Relaxed structures: Fm-3m Pb(100) on I4/mmm K2MgH4(001)

5 cells of Pb(100) on 4 of K2MgH4(001), with [031] along [010]; the film is strained by +1.6% and +1.6% in the plane and −2.9% along its normal. The learned potential PET-MAD placed the film on the substrate, for up to three pairs of terminations. DFT then relaxed up to 6 Å on each side of the interface, with the rest of the substrate held and the rest of the film rigid, and the same atoms of each slab alone.

The interface (H48K24Mg12Pb25), relaxed in r2SCAN+rVV10:
109
Lattice="7.9723 0 0 0 7.9723 0 0 0 43.2" pbc="T T F"
K 1.991 1.988 6.541
K 5.977 1.988 6.541
H 3.979 3.982 6.505
H 7.965 3.982 6.505
K 1.991 5.974 6.541
K 5.977 5.974 6.541
H 3.979 7.968 6.505
H 7.965 7.968 6.505
H 1.991 0.004 8.494
Mg 3.985 0 8.479
H 5.977 0.004 8.494
Mg 7.971 0 8.479
H 0.003 1.993 8.498
H 3.989 1.993 8.498
H 1.991 3.99 8.494
Mg 3.985 3.986 8.479
H 5.977 3.99 8.494
Mg 7.971 3.986 8.479
H 0.003 5.98 8.498
H 3.989 5.98 8.498
K 1.987 1.989 10.415
K 5.973 1.989 10.415
K 1.987 5.975 10.415
K 5.973 5.975 10.415
H 3.983 3.985 10.482
H 7.969 3.985 10.482
H 3.983 7.971 10.482
H 7.969 7.971 10.482
K 0 0 13.235
K 3.986 0 13.235
H 1.993 1.993 13.185
H 5.979 1.993 13.185
K 0 3.986 13.235
K 3.986 3.986 13.235
H 1.993 5.979 13.185
H 5.979 5.979 13.185
H 1.993 0 15.184
H 5.979 0 15.184
H 0 1.993 15.184
Mg 1.993 1.993 15.184
H 3.986 1.993 15.184
Mg 5.979 1.993 15.184
H 1.993 3.986 15.184
H 5.979 3.986 15.184
H 0 5.979 15.184
Mg 1.993 5.979 15.184
H 3.986 5.979 15.184
Mg 5.979 5.979 15.184
K 0 0 17.133
K 3.986 0 17.133
K 0 3.986 17.133
K 3.986 3.986 17.133
H 1.993 1.993 17.182
H 5.979 1.993 17.182
H 1.993 5.979 17.182
H 5.979 5.979 17.182
H 0.004 3.994 19.837
H 0.003 0.011 19.894
H 3.991 0.008 19.855
K 2.008 1.991 19.943
K 5.973 1.992 19.944
H 3.992 3.995 19.894
K 2.009 5.999 19.942
K 5.973 5.999 19.943
H 1.993 0.013 21.836
H 5.988 0.009 21.836
H 3.993 2.007 21.834
Mg 0.005 3.999 21.78
H 3.99 5.985 21.838
Mg 0.002 0.009 21.897
Mg 3.993 0.012 21.856
H 0.006 2.053 21.926
H 1.952 3.998 21.918
Mg 3.993 3.995 21.897
H 6.033 3.996 21.924
H 0.004 5.944 21.916
H 0 0.007 23.805
H 3.992 0.014 23.787
H 3.991 3.991 23.805
K 5.96 1.924 23.904
K 2.075 1.975 23.883
K 5.896 6.017 23.9
K 2.031 6.076 23.877
H 0.023 4.029 24.344
Pb 0.054 4.11 26.483
Pb 4.998 2.879 27.338
Pb 6.752 7.177 27.323
Pb 1.408 1.128 27.371
Pb 3.083 5.514 27.355
Pb 4.083 0.197 29.132
Pb 7.169 1.855 29.532
Pb 2.385 3.32 29.544
Pb 5.71 5.045 29.544
Pb 0.923 6.502 29.557
Pb 1.658 0.988 31.766
Pb 4.846 2.583 31.766
Pb 0.063 4.177 31.766
Pb 3.252 5.772 31.766
Pb 6.441 7.366 31.766
Pb 4.05 0.189 34.263
Pb 7.239 1.783 34.263
Pb 2.455 3.378 34.263
Pb 5.644 4.972 34.263
Pb 0.861 6.567 34.263
Pb 1.659 0.985 36.565
Pb 4.848 2.579 36.565
Pb 0.065 4.174 36.565
Pb 3.254 5.768 36.565
Pb 6.443 7.363 36.565

The strained slab of Fm-3m Pb(100) alone (Pb25), relaxed in r2SCAN+rVV10:
25
Lattice="7.9723 0 0 0 7.9723 0 0 0 23.04" pbc="T T F"
Pb 1.673 1.01 7.129
Pb 4.862 2.605 7.129
Pb 0.079 4.199 7.129
Pb 3.268 5.794 7.129
Pb 6.457 7.388 7.129
Pb 4.065 0.213 9.218
Pb 7.254 1.807 9.218
Pb 2.47 3.402 9.218
Pb 5.66 4.996 9.218
Pb 0.876 6.591 9.218
Pb 1.673 1.011 11.513
Pb 4.862 2.605 11.513
Pb 0.079 4.2 11.513
Pb 3.268 5.794 11.513
Pb 6.457 7.389 11.513
Pb 4.065 0.211 14.01
Pb 7.254 1.806 14.01
Pb 2.471 3.4 14.01
Pb 5.66 4.995 14.01
Pb 0.876 6.589 14.01
Pb 1.675 1.007 16.311
Pb 4.864 2.602 16.311
Pb 0.081 4.196 16.311
Pb 3.27 5.791 16.311
Pb 6.459 7.385 16.311
